Relaxed structures from a DFT study of CH3C(C)C(C)CH adsorbed on Ru(10-11)

They can include metastable forms and reference structures, such as a clean host or a free molecule. Learned potentials proposed many of the starting structures, and made any amorphous part.

A slab (C6H4Ru56), relaxed in rev-vdW-DF2 with the first 28 atoms held:
66
Lattice="9.7555 0 0 -4.8777 9.4871 0 0 0 22.5" pbc="T T F"
Ru 3.493 0 6
Ru 8.371 1.355 6
Ru 3.493 2.711 6
Ru -1.385 4.066 6
Ru 3.493 5.421 6
Ru -1.385 6.777 6
Ru 3.493 8.132 6
Ru 0.866 0 6.343
Ru 5.743 1.355 6.343
Ru 0.866 2.711 6.343
Ru 5.744 4.066 6.343
Ru 0.866 5.421 6.343
Ru 5.744 6.777 6.343
Ru 0.866 8.132 6.343
Ru 7.241 0 8.058
Ru 2.363 1.355 8.058
Ru 7.241 2.711 8.058
Ru 2.363 4.066 8.058
Ru -2.515 5.421 8.058
Ru 2.363 6.777 8.058
Ru -2.515 8.132 8.058
Ru 4.614 0 8.401
Ru -0.264 1.355 8.401
Ru 4.614 2.711 8.401
Ru -0.264 4.066 8.401
Ru 4.614 5.421 8.401
Ru -0.264 6.777 8.401
Ru 4.614 8.132 8.401
Ru 6.12 1.369 10.134
Ru 1.201 2.71 10.147
Ru 6.086 4.074 10.138
Ru 6.078 6.784 10.134
Ru 1.249 8.129 10.148
Ru -3.663 9.485 10.11
Ru 1.22 5.423 10.155
Ru 3.459 1.365 10.449
Ru 8.35 0.016 10.455
Ru 8.343 2.727 10.489
Ru 3.458 4.059 10.513
Ru -1.412 5.432 10.487
Ru 3.459 6.769 10.49
Ru -1.401 8.123 10.46
Ru 0.115 1.342 12.132
Ru 4.991 5.44 12.148
Ru 4.965 8.143 12.131
Ru 5.021 0.071 12.164
Ru 4.993 2.729 12.171
Ru 0.135 4.046 12.155
Ru 0.156 6.763 12.229
Ru 7.279 1.403 12.433
Ru 7.201 4.078 12.415
Ru 2.352 5.371 12.444
Ru 2.345 0.011 12.477
Ru 2.375 2.687 12.529
Ru -2.544 6.734 12.481
Ru 2.364 8.141 12.527
C -1.288 8.066 13.311
C 3.735 1.274 13.423
C 0.984 7.664 14.013
C -0.19 8.592 14.088
C 4.676 0.569 14.294
H 1.299 7.076 14.887
H 5.694 2.29 15.113
H 6.608 0.749 15.242
C 5.605 1.209 15.283
H 5.213 1.045 16.302

A slab (C6H4Ru56), relaxed in rev-vdW-DF2 with the first 28 atoms held:
66
Lattice="9.7555 0 0 -4.8777 9.4871 0 0 0 22.5" pbc="T T F"
Ru 3.493 0 6
Ru 8.371 1.355 6
Ru 3.493 2.711 6
Ru -1.385 4.066 6
Ru 3.493 5.421 6
Ru -1.385 6.777 6
Ru 3.493 8.132 6
Ru 0.866 0 6.343
Ru 5.743 1.355 6.343
Ru 0.866 2.711 6.343
Ru 5.744 4.066 6.343
Ru 0.866 5.421 6.343
Ru 5.744 6.777 6.343
Ru 0.866 8.132 6.343
Ru 7.241 0 8.058
Ru 2.363 1.355 8.058
Ru 7.241 2.711 8.058
Ru 2.363 4.066 8.058
Ru -2.515 5.421 8.058
Ru 2.363 6.777 8.058
Ru -2.515 8.132 8.058
Ru 4.614 0 8.401
Ru -0.264 1.355 8.401
Ru 4.614 2.711 8.401
Ru -0.264 4.066 8.401
Ru 4.614 5.421 8.401
Ru -0.264 6.777 8.401
Ru 4.614 8.132 8.401
Ru 1.242 2.729 10.114
Ru 6.099 4.064 10.129
Ru 1.198 5.438 10.144
Ru 6.118 6.761 10.141
Ru 1.213 8.136 10.124
Ru 1.251 0.023 10.158
Ru 6.083 1.35 10.151
Ru 8.333 0 10.462
Ru 3.48 1.385 10.466
Ru 8.337 2.707 10.478
Ru 3.467 4.089 10.5
Ru -1.42 5.421 10.488
Ru 3.466 6.779 10.459
Ru -1.411 8.14 10.488
Ru 5.009 2.689 12.149
Ru 0.118 4.083 12.139
Ru 0.138 6.803 12.133
Ru 5.035 8.118 12.122
Ru 0.117 9.486 12.143
Ru 0.117 1.42 12.163
Ru 4.985 5.425 12.216
Ru 2.316 2.704 12.424
Ru 7.184 4.067 12.419
Ru -2.469 6.74 12.449
Ru 7.247 1.384 12.508
Ru 2.344 5.356 12.486
Ru 2.343 0.002 12.554
Ru 2.397 8.124 12.564
C 8.746 0.192 13.335
C 3.72 6.581 13.392
C -3.736 8.56 14.003
C 4.572 8.706 14.143
C 3.606 7.56 14.428
H -3.285 7.784 14.656
H 2.071 6.67 15.644
C 2.867 7.422 15.721
H 2.426 8.384 16.023
H 3.568 7.111 16.516

A slab (C6H4Ru56), relaxed in rev-vdW-DF2 with the first 28 atoms held:
66
Lattice="9.7555 0 0 -4.8777 9.4871 0 0 0 22.5" pbc="T T F"
Ru 3.493 0 6
Ru 8.371 1.355 6
Ru 3.493 2.711 6
Ru -1.385 4.066 6
Ru 3.493 5.421 6
Ru -1.385 6.777 6
Ru 3.493 8.132 6
Ru 0.866 0 6.343
Ru 5.743 1.355 6.343
Ru 0.866 2.711 6.343
Ru 5.744 4.066 6.343
Ru 0.866 5.421 6.343
Ru 5.744 6.777 6.343
Ru 0.866 8.132 6.343
Ru 7.241 0 8.058
Ru 2.363 1.355 8.058
Ru 7.241 2.711 8.058
Ru 2.363 4.066 8.058
Ru -2.515 5.421 8.058
Ru 2.363 6.777 8.058
Ru -2.515 8.132 8.058
Ru 4.614 0 8.401
Ru -0.264 1.355 8.401
Ru 4.614 2.711 8.401
Ru -0.264 4.066 8.401
Ru 4.614 5.421 8.401
Ru -0.264 6.777 8.401
Ru 4.614 8.132 8.401
Ru 1.221 0.013 10.149
Ru 1.22 2.726 10.144
Ru 1.216 5.436 10.129
Ru 1.212 8.123 10.142
Ru 6.076 1.36 10.155
Ru 6.128 4.069 10.171
Ru 6.151 6.778 10.163
Ru 8.364 2.68 10.429
Ru 8.327 0.008 10.465
Ru 3.461 1.364 10.502
Ru 3.484 4.09 10.5
Ru -1.397 5.396 10.452
Ru 3.498 6.767 10.46
Ru -1.395 8.171 10.456
Ru 0.108 1.399 12.125
Ru 4.996 2.688 12.143
Ru 0.124 4.072 12.13
Ru 0.071 6.786 12.132
Ru 5.006 8.194 12.11
Ru 0.104 9.472 12.147
Ru 4.994 5.388 12.256
Ru 2.345 0.053 12.441
Ru 7.204 1.345 12.41
Ru 2.325 2.736 12.417
Ru 7.319 3.999 12.511
Ru 2.33 5.404 12.486
Ru 2.354 8.198 12.485
Ru -2.528 6.831 12.639
C 3.495 6.828 13.417
C 6.561 5.256 13.774
C -3.939 7.784 13.914
C 4.768 6.718 14.084
C 5.297 5.372 14.423
H -3.665 8.408 14.777
H 4.977 3.391 15.183
H 3.561 4.479 15.32
C 4.658 4.424 15.384
H 4.957 4.688 16.413
